Relaxed structures: Cu11Sb3 with Ni on 11 of 22 Cu sites and Pb on 1 of 6 Sb sites

The cell and atoms relaxed within their starting symmetry. The learned potential PET-MAD chose the sites of any additives.

The crystal (Cu11Ni11PbSb5), relaxed in r2SCAN:
{"group": "Cm", "cell": {"a": 8.945, "b": 8.605, "c": 9.716, "beta": 103.38}, "sites": [["Cu", "2a", 0.0542, 0, 0.5705], ["Cu", "2a", 0.3994, 0.5, 0.0008], ["Cu", "2a", 0.4028, 0, 0.0048], ["Cu", "4b", 0.033, 0.2526, 0.7079], ["Cu", "4b", 0.1731, 0.2503, 0.2912], ["Cu", "4b", 0.2218, 0.2483, 0.5577], ["Cu", "4b", 0.4404, 0.2513, 0.4381], ["Ni", "2a", 0.0477, 0.5, 0.5663], ["Ni", "2a", 0.1212, 0.5, 0.8649], ["Ni", "2a", 0.1309, 0, 0.8579], ["Ni", "2a", 0.1945, 0.5, 0.1419], ["Ni", "2a", 0.1973, 0, 0.1431], ["Ni", "2a", 0.2629, 0, 0.4253], ["Ni", "2a", 0.2672, 0.5, 0.4225], ["Ni", "4b", 0.3134, 0.2419, 0.8608], ["Ni", "4b", 0.3825, 0.2494, 0.1458], ["Pb", "2a", 0.3311, 0.5, 0.7112], ["Sb", "2a", 0.3409, 0, 0.708], ["Sb", "2a", 0.4794, 0.5, 0.2869], ["Sb", "2a", 0.4809, 0, 0.293], ["Sb", "4b", 0.1005, 0.2477, 0.9999]]}
